Relaxed point defects in Ca2V2O7 (C2/m)

Each is one defect in a periodic cell, named by the atoms that it adds and removes. Nearby atoms may have rearranged, and its site needn't be the most stable one. Unless it was free, the lattice is the bulk crystal's, which may come from another functional.

O in place of one Ca atom (Ca11O43V12, charge +3, atomic moments summing to 2.5 μB), loosely relaxed in r2SCAN:
66
Lattice="2.1416 0 -9.668 1.0708 -9.2603 -4.834 -10.8323 -4.6302 -0.0351" pbc="T T T"
O 3.124 -9.037 -14.279
Ca -4.487 -12.058 -12.27
Ca -1.148 -7.364 -12.007
O -7.581 -11.295 -11.413
O -3.116 -10.68 -11.03
O -3.191 -7.922 -10.979
O 0.354 -5.961 -11.026
O -7.681 -10.058 -10.949
O -6.5 -12.009 -10.84
O -0.357 -9.177 -10.758
O -3.688 -4.769 -10.681
V -3.598 -9.329 -10.123
V 0.394 -4.609 -10.093
O -8.504 -13.615 -9.964
V -7.086 -4.694 -10.031
O -5.399 -9.304 -9.823
V 0.606 -9.14 -9.378
V -2.968 -4.593 -9.155
O -1.159 -4.501 -9.234
V -6.999 -9.364 -9.049
O 1.763 -4.675 -8.933
O -2.738 -9.327 -8.673
O -6.141 -4.718 -8.63
O 0.07 -1.467 -8.46
O 0.221 -7.786 -8.417
O -3.489 -3.139 -8.443
O -7.022 -7.914 -8.211
O -3.404 -5.908 -8.189
O -6.93 -10.618 -7.976
Ca -1.923 -7.541 -7.427
Ca 1.602 -2.792 -7.286
Ca -2.033 -1.724 -7.277
Ca -5.547 -6.427 -7.181
Ca -9.176 -11.108 -7.138
Ca -5.517 -12.178 -6.995
O -3.928 -7.823 -6.277
O -0.582 -3.3 -6.283
O -7.7 -12.645 -6.175
O -4.025 -10.595 -6.195
O -0.542 -6.069 -6.207
O -1.321 -9.409 -6.079
O -7.754 -6.049 -6.093
O -8.745 -9.173 -5.942
O -5.691 -4.465 -5.762
V -4.334 -9.165 -5.354
V -1.079 -4.669 -5.378
V -7.839 -4.591 -5.262
O -2.865 -4.621 -5.193
O -6.051 -8.975 -5.011
V -0.748 -9.305 -4.509
V -7.775 -9.188 -4.546
V -4.495 -4.617 -4.475
O -0.342 -4.59 -3.886
O -7.938 -10.679 -3.825
O -3.438 -9.146 -3.848
O -1.531 -7.885 -3.789
O -7.362 -4.698 -3.669
O -0.769 -1.306 -3.664
O -4.765 -6.043 -3.625
O -8.221 -7.955 -3.442
O -4.632 -3.304 -3.434
Ca 0.507 -2.878 -2.578
Ca -3.012 -1.86 -2.615
Ca -6.825 -6.492 -2.28
O -1.519 -3.272 -1.447
O -9.013 -6.145 -1.23

O in place of one Ca atom (Ca11O43V12, charge +1, atomic moments summing to 0.9 μB), loosely relaxed in r2SCAN:
66
Lattice="2.1416 0 -9.668 1.0708 -9.2603 -4.834 -10.8323 -4.6302 -0.0351" pbc="T T T"
O -7.61 -13.832 -14.456
V 1.445 -9.244 -14.111
O -1.618 -9.27 -13.467
O 0.96 -7.873 -13.327
Ca -4.494 -12.072 -12.289
Ca -1.013 -7.445 -12.191
O -7.529 -11.252 -11.48
O -3.145 -10.714 -10.979
O -3.151 -7.962 -11.021
O 0.275 -5.957 -11.015
O -6.488 -11.984 -10.857
O -7.719 -10.067 -10.937
O -0.374 -9.178 -10.742
O -3.692 -4.778 -10.704
V -3.595 -9.323 -10.117
V -7.008 -4.761 -10.079
V 0.362 -4.607 -10.093
O -8.514 -13.565 -9.915
O -5.418 -9.285 -9.828
V 0.576 -9.127 -9.354
V -2.988 -4.613 -9.165
O -1.187 -4.454 -9.229
V -7.021 -9.356 -9.046
O 1.749 -4.687 -8.943
O -2.744 -9.285 -8.659
O -6.105 -4.745 -8.635
O 0.188 -7.776 -8.406
O -3.514 -3.173 -8.438
O 0.049 -1.393 -8.349
O -7.049 -7.913 -8.2
O -3.42 -5.943 -8.218
O -6.945 -10.621 -7.986
Ca -1.933 -7.501 -7.321
Ca 1.522 -2.79 -7.288
Ca -2.032 -1.76 -7.265
Ca -9.216 -11.144 -7.073
Ca -5.553 -6.437 -7.149
Ca -5.507 -12.191 -7.03
O -0.576 -3.243 -6.253
O -7.66 -12.696 -6.232
O -4.068 -10.608 -6.225
O -3.943 -7.776 -6.173
O -0.524 -6.036 -6.237
O -7.795 -5.992 -6.132
O -1.422 -9.315 -5.986
O -8.821 -9.181 -5.96
O -5.655 -4.463 -5.76
V -4.419 -9.187 -5.354
V -0.992 -4.644 -5.365
V -7.863 -4.555 -5.269
O -6.171 -8.952 -5.191
O -2.826 -4.62 -5.175
V -7.829 -9.2 -4.575
V -4.438 -4.599 -4.478
O -7.923 -10.694 -3.851
O -0.272 -4.595 -3.875
O -7.34 -4.698 -3.695
O -4.711 -6.023 -3.612
O -0.786 -1.273 -3.609
O -8.215 -7.944 -3.472
O -4.583 -3.281 -3.433
Ca 0.503 -2.899 -2.592
Ca -3.019 -1.787 -2.516
Ca -6.765 -6.523 -2.341
O -1.527 -3.263 -1.43
O -8.896 -6.221 -1.271

O in place of one Ca atom (Ca11O43V12, charge -1, atomic moments summing to 0.8 μB), loosely relaxed in r2SCAN:
66
Lattice="2.1416 0 -9.668 1.0708 -9.2603 -4.834 -10.8323 -4.6302 -0.0351" pbc="T T T"
V 1.463 -9.242 -14.123
O 1.039 -7.875 -13.293
Ca -4.462 -12.031 -12.183
Ca -0.927 -7.444 -12.165
O -7.821 -12.37 -11.157
O -3.005 -10.669 -11.015
O -3.038 -7.863 -11.043
O -6.515 -12.292 -10.886
O 0.288 -6.003 -10.923
O -0.371 -9.267 -10.762
O -7.621 -9.155 -10.678
V -3.345 -9.262 -10.12
V 0.237 -4.571 -10.089
O -5.049 -9.274 -9.656
O -1.467 -4.324 -9.57
V -3.18 -4.55 -9.278
V 0.344 -9.396 -9.231
V -6.803 -9.254 -9.245
O -2.444 -9.249 -8.681
O -6.134 -4.627 -8.64
O 1.134 -4.645 -8.64
O -7.142 -10.725 -8.416
O -3.444 -5.964 -8.366
O -3.58 -3.137 -8.417
O 0.193 -7.978 -8.307
O -7.083 -7.868 -8.269
O 0.096 -1.384 -8.346
Ca -5.643 -12.059 -7.278
Ca -9.218 -11.067 -7.278
Ca -1.918 -7.443 -7.308
Ca -5.555 -6.43 -7.279
Ca 1.566 -2.836 -7.302
Ca -1.99 -1.806 -7.33
O -4.216 -10.549 -6.276
O -7.749 -5.932 -6.256
O -0.54 -3.237 -6.252
O -7.696 -12.503 -6.215
O -3.945 -7.733 -6.214
O -0.477 -6.044 -6.221
O -8.735 -9.232 -5.953
O -1.524 -9.293 -5.935
O -5.157 -4.577 -5.907
V -4.436 -9.123 -5.363
V -0.818 -4.638 -5.302
V -8.203 -4.689 -5.249
O -6.156 -8.828 -5.113
O 1.072 -9.224 -4.866
O -2.568 -4.655 -4.835
O 1.026 -0.467 -4.635
V -7.826 -9.134 -4.52
V -4.282 -4.632 -4.443
O 0.066 -4.578 -3.906
O -3.706 -9.259 -3.841
O -7.291 -4.635 -3.846
O -7.84 -10.555 -3.654
O -8.206 -7.771 -3.56
O -4.65 -6.043 -3.566
O -1.161 -1.533 -3.554
O -4.632 -3.251 -3.505
Ca 0.522 -2.87 -2.468
Ca -6.698 -6.452 -2.417
Ca -3.149 -1.84 -2.393
O -8.798 -6.033 -1.358
O -1.548 -3.211 -1.387
O -6.122 -4.619 -1.109
V -9.121 -4.627 -0.456

O in place of one Ca atom (Ca11O43V12, charge -3, atomic moments summing to 0.9 μB), loosely relaxed in r2SCAN:
66
Lattice="2.1416 0 -9.668 1.0708 -9.2603 -4.834 -10.8323 -4.6302 -0.0351" pbc="T T T"
V 1.575 -9.162 -14.076
O -1.696 -9.231 -13.456
Ca -4.662 -12.075 -12.051
Ca -0.955 -7.46 -12.118
O -3.079 -10.664 -10.975
O -3.088 -7.849 -11.007
O -6.541 -12.588 -10.9
O 0.132 -5.983 -10.809
O -0.451 -9.265 -10.727
O -7.639 -9.161 -10.649
V -3.372 -9.251 -10.08
V 0.194 -4.543 -9.984
O -5.069 -9.267 -9.601
O -1.474 -4.22 -9.396
V 0.432 -9.309 -9.269
V -6.825 -9.253 -9.21
V -3.195 -4.525 -9.182
O -2.482 -9.238 -8.637
O -6.276 -4.603 -8.626
O 1.141 -4.646 -8.576
O -0.203 -1.396 -8.522
O -7.155 -10.678 -8.325
O -7.086 -7.857 -8.262
O 0.192 -7.9 -8.343
O -3.449 -5.979 -8.334
O -3.698 -3.169 -8.289
O 1.74 -0.649 -8.077
Ca -5.548 -12.025 -7.33
Ca -5.613 -6.405 -7.255
Ca 1.59 -2.733 -7.262
Ca -2.081 -1.785 -7.31
Ca -1.88 -7.465 -7.236
Ca -9.199 -11.117 -7.141
O -7.451 -12.371 -6.171
O -4.125 -10.546 -6.245
O -3.922 -7.718 -6.184
O -0.489 -5.956 -6.238
O -0.575 -3.157 -6.215
O -1.361 -9.3 -5.96
O -7.546 -6.163 -5.982
O -8.79 -9.194 -5.889
O -5.03 -4.622 -5.875
V -4.436 -9.118 -5.36
O 1.06 -8.582 -5.298
V -0.794 -4.572 -5.277
O -6.169 -8.844 -5.23
V -8.006 -4.706 -5.226
O 1.063 -0.164 -4.847
O -2.511 -4.648 -4.748
V -7.798 -9.093 -4.513
V -4.231 -4.631 -4.386
O 0.1 -4.513 -3.885
O -7.765 -10.529 -3.685
O -1.232 -7.812 -3.704
O -7.228 -4.618 -3.707
O -4.623 -6.017 -3.477
O -4.538 -3.205 -3.499
O -1.001 -1.447 -3.531
O -8.161 -7.798 -3.449
Ca -10.291 -7.484 -2.431
Ca -3.029 -1.789 -2.377
Ca -6.74 -6.372 -2.344
O -8.918 -5.892 -1.382
O -1.543 -3.24 -1.349
O -6.062 -4.576 -1.044
V -9.171 -4.439 -0.493

O in place of one V atom (Ca12O43V11, charge +1, atomic moments summing to 1.7 μB), loosely relaxed in r2SCAN:
66
Lattice="2.1416 0 -9.668 1.0708 -9.2603 -4.834 -10.8323 -4.6302 -0.0351" pbc="T T T"
V 1.506 -9.273 -14.087
O -1.458 -9.267 -13.474
O 1.206 -7.87 -13.169
O -6.105 -10.743 -13.083
Ca -4.416 -12.081 -12.214
Ca -0.906 -7.42 -12.135
Ca 2.657 -6.481 -11.995
O -6.513 -12.754 -11.019
O -2.998 -10.654 -11.019
O -2.983 -7.878 -11.048
O 0.6 -6.044 -10.985
O -0.182 -9.233 -10.753
O -7.662 -9.225 -10.701
V -3.355 -9.252 -10.117
V 0.257 -4.625 -10.109
O -1.491 -4.642 -9.81
O -5.082 -9.173 -9.671
V -3.199 -4.64 -9.37
V -6.814 -9.191 -9.239
O 2.025 -8.989 -9.212
V 0.296 -9.185 -9.086
O -2.47 -9.258 -8.672
O -6.087 -4.598 -8.75
O 1.042 -4.59 -8.602
O -7.136 -10.616 -8.381
O -3.496 -6.042 -8.446
O -3.451 -3.231 -8.444
O -7.167 -7.808 -8.286
O -0.114 -7.767 -8.251
O 0.137 -1.407 -8.32
Ca -5.544 -6.411 -7.397
Ca -5.656 -12.038 -7.325
Ca 1.551 -6.45 -7.302
Ca -1.961 -1.817 -7.275
Ca -2.108 -7.432 -7.167
Ca 1.573 -2.833 -7.177
O -7.737 -12.502 -6.309
O -4.158 -10.662 -6.199
O -4.222 -7.867 -6.161
O -7.603 -5.841 -6.176
O -0.54 -6.017 -6.133
O -0.5 -3.217 -6.097
O -5.004 -4.631 -5.994
O -8.731 -9.333 -5.872
O -1.549 -9.274 -5.845
O -7.714 -4.661 -5.439
V -4.485 -9.286 -5.253
V -0.821 -4.633 -5.202
O -6.194 -9.393 -4.752
O -2.546 -4.633 -4.728
V -7.929 -9.356 -4.378
V -4.284 -4.632 -4.437
O -6.988 -4.663 -4.253
O 0.05 -4.678 -3.747
O -8.217 -7.91 -3.534
O -4.636 -6.032 -3.539
O -4.655 -3.234 -3.545
O -1.041 -1.374 -3.408
Ca -6.687 -6.529 -2.474
Ca 0.512 -2.807 -2.426
Ca -3.122 -1.833 -2.397
O -8.758 -6.04 -1.428
O -1.568 -3.233 -1.354
O -6.198 -4.638 -1.18
V -9.104 -4.632 -0.537
O 0.007 -0.023 -0.079

O in place of one V atom (Ca12O43V11, charge -1), loosely relaxed in r2SCAN:
66
Lattice="2.1416 0 -9.668 1.0708 -9.2603 -4.834 -10.8323 -4.6302 -0.0351" pbc="T T T"
V 1.507 -9.257 -14.072
O -1.442 -9.262 -13.48
O 1.237 -7.845 -13.156
O -6.073 -10.736 -13.084
Ca -4.451 -12.122 -12.147
Ca -8.127 -11.091 -11.971
Ca -0.873 -7.463 -12.022
O -6.475 -12.684 -10.998
O -3.081 -10.603 -11.041
O -3.055 -7.817 -11.037
O 0.632 -5.984 -10.938
O -0.189 -9.257 -10.751
O -7.752 -9.094 -10.716
V -3.446 -9.206 -10.132
V 0.3 -4.54 -10.08
O -1.464 -4.565 -9.822
O -5.19 -9.144 -9.745
V -3.177 -4.597 -9.372
V -6.902 -9.126 -9.257
V 0.368 -9.453 -9.108
O -6.071 -4.59 -8.76
O -2.67 -9.24 -8.635
O -3.452 -6.01 -8.456
O 1.033 -4.503 -8.543
O -7.211 -10.591 -8.443
O -3.445 -3.206 -8.426
O 0.14 -1.383 -8.297
O 0.082 -7.974 -8.213
O -7.192 -7.771 -8.246
Ca -5.705 -12.076 -7.465
Ca -5.542 -6.379 -7.359
Ca -2.005 -7.482 -7.272
Ca 1.522 -6.441 -7.296
Ca -1.981 -1.766 -7.18
Ca -9.24 -7.345 -7.064
O -7.728 -12.484 -6.307
O -4.281 -10.663 -6.19
O -4.17 -7.878 -6.2
O -7.55 -5.772 -6.211
O -0.561 -6.037 -6.144
O -4.806 -4.649 -6.053
O -0.529 -3.255 -6.096
O -8.703 -9.316 -5.867
O -1.565 -9.272 -5.824
O -7.784 -4.616 -5.407
V -4.487 -9.255 -5.25
V -0.841 -4.661 -5.18
O -6.184 -9.257 -4.714
O -2.516 -4.657 -4.616
V -7.919 -9.334 -4.362
V -4.3 -4.658 -4.435
O -6.848 -4.639 -4.22
O 0.895 -0.651 -4.152
O 0.097 -4.691 -3.763
O -4.639 -3.233 -3.554
O -1.423 -1.587 -3.565
O -8.232 -7.911 -3.507
O -4.578 -6.091 -3.547
Ca -6.709 -6.431 -2.576
Ca 0.458 -2.627 -2.633
Ca -3.243 -1.847 -2.331
O -8.754 -6.04 -1.395
O -1.541 -3.143 -1.308
O -6.182 -4.592 -1.18
V -9.099 -4.62 -0.538
O 0.004 -0.011 -0.078

O in place of one V atom (Ca12O43V11, charge -3), loosely relaxed in r2SCAN:
66
Lattice="2.1416 0 -9.668 1.0708 -9.2603 -4.834 -10.8323 -4.6302 -0.0351" pbc="T T T"
V 1.561 -9.345 -14.09
O -1.402 -9.277 -13.457
O -6.127 -10.855 -13.229
O 1.388 -7.933 -13.146
Ca -0.774 -7.511 -12.085
Ca -4.601 -12.066 -11.869
Ca -8.066 -11.057 -11.894
O -2.998 -10.624 -11.021
O -2.811 -7.826 -11.02
O 0.586 -6.011 -11.009
O -0.088 -9.241 -10.712
O -7.973 -9.148 -10.643
O -6.285 -11.208 -10.334
V 0.2 -4.576 -10.17
V -3.356 -9.188 -10.141
O -5.045 -8.937 -9.961
O -1.567 -4.567 -10.014
O -8.647 -4.842 -9.807
V -6.823 -9.489 -9.427
V -3.252 -4.564 -9.409
O -8.659 -13.296 -9.083
V 0.524 -9.059 -9.099
O -6.172 -4.542 -8.653
O -2.644 -9.268 -8.593
O 0.797 -4.576 -8.579
O -6.946 -7.98 -8.505
O -3.465 -5.998 -8.491
Ca -6.485 -12.488 -8.396
O -3.483 -3.203 -8.408
O -0.206 -7.703 -8.312
O 0.16 -1.469 -8.316
O -7.464 -10.469 -8.167
Ca -5.552 -6.49 -7.454
Ca -9.111 -7.546 -7.304
Ca -2.155 -7.46 -7.207
Ca 1.352 -6.425 -7.212
Ca -1.955 -1.78 -7.183
O -7.854 -12.498 -6.295
O -4.21 -7.935 -6.181
O -7.466 -6.406 -6.169
O -4.008 -10.698 -6.122
O -4.772 -4.725 -6.078
O -0.478 -3.205 -6.064
O -0.771 -5.974 -6.037
O -1.488 -9.293 -5.852
O -8.773 -9.314 -5.838
O -7.383 -5.108 -5.563
V -4.443 -9.352 -5.246
V -0.94 -4.547 -5.107
O -6.168 -9.45 -4.753
O -2.595 -4.302 -4.548
V -7.896 -9.41 -4.388
V -4.438 -4.658 -4.406
O -6.625 -5.212 -4.317
O 0.012 -4.654 -3.699
O -4.911 -3.222 -3.638
O -8.17 -8.051 -3.393
O -4.396 -6.063 -3.419
O -0.888 -1.258 -3.394
Ca -3.156 -1.87 -2.561
Ca -10.298 -7.394 -2.441
Ca -6.578 -6.598 -2.423
O -8.68 -6.02 -1.443
O -1.615 -3.155 -1.385
O -6.355 -4.612 -1.135
V -9.054 -4.632 -0.521

O in place of one V atom (Ca12O43V11, charge -2, atomic moments summing to 0.9 μB), loosely relaxed in r2SCAN:
66
Lattice="2.1416 0 -9.668 1.0708 -9.2603 -4.834 -10.8323 -4.6302 -0.0351" pbc="T T T"
V 1.515 -9.277 -14.062
O -1.414 -9.268 -13.435
O 1.227 -7.864 -13.162
O -6.029 -10.674 -13.085
Ca -4.442 -12.115 -12.113
Ca 2.631 -6.31 -12.125
Ca -0.855 -7.452 -12.043
O -6.705 -12.68 -11.408
O -3.069 -10.59 -10.99
O 0.614 -5.966 -10.999
O -2.957 -7.811 -10.933
O -0.115 -9.232 -10.739
O -7.709 -9.111 -10.738
V -3.398 -9.2 -10.062
V 0.324 -4.556 -10.089
O -5.154 -9.095 -9.761
O -1.413 -4.546 -9.71
V -6.866 -9.164 -9.275
V -3.125 -4.587 -9.249
V 0.424 -9.419 -9.091
O -6.032 -4.598 -8.73
O -2.651 -9.235 -8.555
O 1.144 -4.606 -8.6
O -7.12 -10.641 -8.463
O -3.425 -6.009 -8.356
O -3.439 -3.188 -8.332
O 0.121 -1.407 -8.315
O 0.093 -7.95 -8.212
O -7.148 -7.826 -8.245
Ca -5.659 -12.088 -7.327
Ca 1.562 -6.48 -7.269
Ca -5.523 -6.392 -7.337
Ca -1.963 -7.443 -7.176
Ca 1.53 -2.843 -7.15
Ca -1.97 -1.768 -7.094
O -7.791 -5.7 -6.62
O -7.71 -12.505 -6.254
O -4.154 -7.9 -6.183
O -8.374 -4.566 -6.155
O -0.519 -3.26 -6.229
O -4.206 -10.688 -6.118
O -0.445 -6.094 -6.15
O -5.062 -4.657 -5.985
O -8.633 -9.308 -5.892
O -1.534 -9.294 -5.825
V -0.885 -4.661 -5.26
V -4.441 -9.267 -5.213
O -2.498 -4.717 -4.91
O -6.143 -9.271 -4.716
V -7.882 -9.287 -4.376
V -5.026 -4.673 -4.261
O -9.874 -5.211 -4.105
O -6.688 -4.69 -3.834
O 0.059 -4.573 -3.792
O -1.373 -1.556 -3.564
O -8.16 -7.849 -3.531
O -4.542 -6.131 -3.469
O -4.616 -3.169 -3.514
Ca 0.499 -2.613 -2.672
Ca -6.66 -6.469 -2.396
Ca -3.192 -1.872 -2.347
O -8.743 -6.073 -1.327
O -1.5 -3.138 -1.277
O -6.136 -4.598 -1.033
V -9.083 -4.641 -0.488
O -10.806 -4.66 -0.061

Ca in place of one O atom (Ca13O41V12, charge +2), loosely relaxed in r2SCAN:
66
Lattice="2.1416 0 -9.668 1.0708 -9.2603 -4.834 -10.8323 -4.6302 -0.0351" pbc="T T T"
V 1.439 -9.305 -14.06
O -1.466 -9.281 -13.437
O 1.1 -7.886 -13.186
O -6.151 -10.736 -12.986
Ca -4.208 -11.917 -12.888
Ca -0.979 -7.389 -12.144
Ca 2.578 -6.493 -12.113
O -3.255 -10.666 -11.074
O -3.082 -7.753 -11.097
O 0.629 -6.087 -11.033
O -7.662 -9.235 -10.746
O -0.698 -9.192 -10.668
O -3.936 -4.722 -10.684
V -3.34 -9.164 -10.2
V 0.357 -4.694 -10.103
Ca -5.189 -11.636 -9.945
O -5.101 -9.216 -9.817
O 1.943 -8.963 -9.818
O 2.098 -0.04 -9.65
O -1.334 -4.925 -9.63
V -6.815 -9.17 -9.283
V 0.265 -9.171 -9.258
V -3.035 -4.768 -9.245
O -2.621 -9.229 -8.671
O -6.129 -4.672 -8.694
O 1.274 -4.67 -8.66
O -6.873 -10.706 -8.484
O -3.193 -3.262 -8.457
O -7.087 -7.807 -8.325
O -0.054 -7.828 -8.278
O 0.085 -1.441 -8.301
O -3.527 -6.026 -8.221
Ca -9.194 -7.478 -7.257
Ca 1.557 -6.484 -7.263
Ca -2.096 -7.482 -7.153
Ca -5.667 -6.327 -7.165
Ca -1.934 -1.797 -7.184
Ca -5.666 -12.083 -6.909
O -4.029 -10.682 -6.16
O -7.759 -6.013 -6.164
O -0.528 -6.017 -6.168
O -7.761 -12.413 -6.054
O -4.337 -7.917 -6.085
O -0.416 -3.216 -6.144
O -5.136 -4.301 -5.955
O -8.677 -9.366 -5.856
O -1.538 -9.311 -5.864
V -0.802 -4.612 -5.263
V -4.49 -9.355 -5.207
V -8.25 -4.752 -5.135
O -2.543 -4.497 -4.857
O -6.177 -9.81 -4.679
V -4.262 -4.522 -4.494
V -7.906 -9.399 -4.351
O 0.043 -4.655 -3.791
O -7.202 -4.329 -3.841
O -4.631 -5.956 -3.678
O -4.695 -3.123 -3.572
O -8.099 -7.934 -3.538
O -0.985 -1.355 -3.541
Ca -6.717 -6.341 -2.549
Ca 0.519 -2.804 -2.469
Ca -3.057 -1.811 -2.443
O -8.819 -5.959 -1.479
O -1.594 -3.284 -1.363
V -9.174 -4.648 -0.458

Ca in place of one O atom (Ca13O41V12, charge +4), loosely relaxed in r2SCAN:
66
Lattice="2.1416 0 -9.668 1.0708 -9.2603 -4.834 -10.8323 -4.6302 -0.0351" pbc="T T T"
V 0.524 -9.267 -13.803
O -1.263 -9.279 -13.493
O -6.07 -10.724 -13.209
O 1.106 -7.883 -13.07
Ca -4.567 -12.045 -12.039
Ca -8.138 -11.152 -12.015
Ca -0.996 -7.287 -11.885
O -3.064 -10.628 -10.977
O -3.065 -7.791 -10.97
O -6.551 -12.465 -10.914
O 0.599 -5.955 -10.913
O -7.6 -9.299 -10.711
O -0.544 -9.262 -10.689
V -3.326 -9.215 -10.063
V 0.205 -4.501 -10.133
O 2.095 -9.27 -9.968
O -1.614 -4.544 -9.936
O -5.02 -9.217 -9.557
V 0.468 -9.259 -9.34
V -3.237 -4.57 -9.312
V -6.769 -9.21 -9.245
O -2.43 -9.22 -8.615
O -6.21 -4.6 -8.635
O 0.918 -4.439 -8.616
O -7.177 -7.819 -8.37
O -3.485 -5.939 -8.383
O -3.51 -3.212 -8.373
O -7.092 -10.607 -8.32
O 0.285 -7.931 -8.264
O 0.031 -1.395 -8.246
Ca -5.46 -11.988 -7.622
Ca -9.173 -10.85 -7.432
Ca -2.015 -7.383 -7.295
Ca -5.651 -6.457 -7.285
Ca -9.217 -7.37 -7.199
Ca -2.069 -1.981 -7.016
Ca 0.823 -9.222 -6.36
O -4.1 -10.664 -6.235
O -4.119 -7.928 -6.238
O -0.375 -6.163 -6.217
O -8.092 -12.531 -6.108
O -7.624 -6.042 -6.133
O -0.44 -3.298 -6.087
O -8.683 -9.238 -5.89
O -5.102 -4.66 -5.906
O -1.343 -9.255 -5.845
V -4.45 -9.295 -5.328
V -0.738 -4.774 -5.289
V -8.023 -4.639 -5.278
O -2.493 -4.803 -5.011
O -6.085 -9.301 -4.781
V -4.18 -4.711 -4.5
V -7.868 -9.327 -4.419
O 0.02 -4.814 -3.783
O -7.369 -4.654 -3.708
O -4.554 -6.098 -3.577
O -4.453 -3.295 -3.581
O -8.175 -7.935 -3.493
O -0.784 -1.311 -3.401
Ca -6.602 -6.557 -2.658
Ca -10.253 -7.662 -2.535
Ca -3.053 -1.834 -2.516
O -1.524 -3.132 -1.383
O -9.125 -5.932 -1.28
O -6.521 -4.575 -1.091
V -8.305 -4.588 -0.641

Ca in place of one O atom (Ca13O41V12, charge +3, atomic moments summing to 0.8 μB), loosely relaxed in r2SCAN:
66
Lattice="2.1416 0 -9.668 1.0708 -9.2603 -4.834 -10.8323 -4.6302 -0.0351" pbc="T T T"
V 1.446 -9.237 -14.081
Ca -4.021 -11.688 -13.73
O -1.474 -9.206 -13.41
O 1.12 -7.847 -13.166
O -5.987 -10.617 -12.913
Ca 2.611 -6.363 -12.216
Ca -0.927 -7.344 -12.085
O -3.059 -10.627 -11.198
O -2.938 -7.681 -10.967
O 0.725 -6.108 -11.029
O 0.502 -3.295 -10.926
O -7.628 -9.17 -10.803
O -0.79 -9.212 -10.585
Ca -4.959 -11.645 -10.503
O -4.08 -4.532 -10.549
V -3.126 -9.186 -10.215
V 0.325 -4.762 -10.081
O -4.956 -9.22 -10.043
O -1.397 -5.036 -9.767
O 1.889 -9.335 -9.691
V -6.638 -9.287 -9.444
V 0.172 -9.272 -9.163
V -3.047 -4.789 -9.214
O -6.697 -10.948 -8.952
O -2.635 -9.298 -8.593
O 1.168 -4.798 -8.602
O -6.273 -4.467 -8.563
O -6.97 -8.105 -8.276
O -3.573 -6.114 -8.305
O -3.139 -3.382 -8.271
O 0.209 -1.373 -8.302
O -0.017 -7.89 -8.213
Ca -9.19 -7.593 -7.371
Ca -5.647 -12.139 -7.275
Ca -5.659 -6.379 -7.289
Ca -2.111 -7.479 -7.154
Ca -1.897 -1.773 -7.213
Ca 1.465 -6.508 -7.095
O -7.777 -6.127 -6.255
O -0.423 -3.218 -6.184
O -4.245 -7.847 -6.121
O -0.575 -6.005 -6.094
O -7.597 -12.291 -6.008
O -4.351 -10.734 -5.951
O -5.169 -4.557 -5.872
O -8.688 -9.329 -5.78
O -1.662 -9.315 -5.805
V -4.514 -9.21 -5.165
V -0.833 -4.56 -5.239
O 0.99 -9.039 -5.003
V -8.319 -5.14 -5.005
O -2.553 -4.481 -4.775
O -6.224 -9.312 -4.582
V -4.283 -4.567 -4.432
V -7.979 -9.188 -4.255
O -7.264 -4.697 -3.767
O 0.084 -4.539 -3.799
O -4.77 -3.058 -3.711
O -8.273 -7.681 -3.521
O -4.615 -5.895 -3.447
O -1.172 -1.417 -3.436
Ca -6.703 -6.421 -2.262
Ca 0.424 -2.716 -2.345
Ca -3.216 -1.86 -2.314
O -8.835 -5.92 -1.286
V -9.171 -4.511 -0.407

Ca in place of one O atom (Ca13O41V12, charge +1, atomic moments summing to 2.5 μB), loosely relaxed in r2SCAN:
66
Lattice="2.1416 0 -9.668 1.0708 -9.2603 -4.834 -10.8323 -4.6302 -0.0351" pbc="T T T"
O 3.183 -9.206 -14.447
V 1.449 -9.277 -14.015
O -1.474 -9.273 -13.422
Ca -4.066 -11.701 -13.131
O 1.1 -7.871 -13.131
O -6.112 -10.649 -12.966
Ca 2.6 -6.413 -12.151
Ca -1.001 -7.39 -12.084
O -3.205 -10.771 -11.211
O -3.073 -7.7 -11.137
O 0.676 -6.124 -11.041
O -7.65 -9.221 -10.772
O -0.919 -9.215 -10.582
O -4.03 -4.663 -10.648
V -3.062 -9.182 -10.227
Ca -5.018 -11.596 -10.076
V 0.33 -4.745 -10.122
O -5.026 -9.221 -9.919
O 1.795 -9.153 -9.817
O -1.382 -5.056 -9.782
V -6.668 -9.192 -9.369
V -3.043 -4.813 -9.272
V 0.174 -9.234 -9.201
O -6.804 -10.765 -8.614
O 1.161 -4.725 -8.642
O -6.136 -4.532 -8.605
O -2.645 -9.311 -8.541
O -3.085 -3.337 -8.437
O -7.017 -7.879 -8.334
O 0.097 -1.416 -8.268
O -0.012 -7.874 -8.197
O -3.54 -6.062 -8.245
Ca -9.174 -7.527 -7.362
Ca 1.576 -6.493 -7.26
Ca -2.107 -7.522 -7.168
Ca -5.668 -6.345 -7.226
Ca -5.667 -12.096 -7.058
Ca -1.975 -1.804 -7.135
O -7.804 -6.028 -6.326
O -0.413 -3.25 -6.192
O -4.144 -10.67 -6.094
O -4.279 -7.852 -6.068
O -0.511 -6.044 -6.139
O -7.708 -12.337 -6.005
O -8.682 -9.336 -5.876
O -5.145 -4.424 -5.896
O -1.55 -9.302 -5.802
V -0.791 -4.616 -5.274
V -4.504 -9.279 -5.187
V -8.291 -4.887 -5.14
O -2.525 -4.528 -4.848
O -6.216 -9.562 -4.652
V -4.246 -4.557 -4.464
V -7.975 -9.276 -4.34
O 0.081 -4.6 -3.812
O -7.265 -4.411 -3.815
O -8.224 -7.769 -3.593
O -4.609 -5.963 -3.614
O -4.68 -3.155 -3.55
O -1.057 -1.42 -3.468
Ca -6.718 -6.363 -2.459
Ca 0.487 -2.777 -2.391
Ca -3.123 -1.81 -2.371
O -8.832 -5.914 -1.366
O -1.625 -3.3 -1.327
V -9.149 -4.563 -0.39
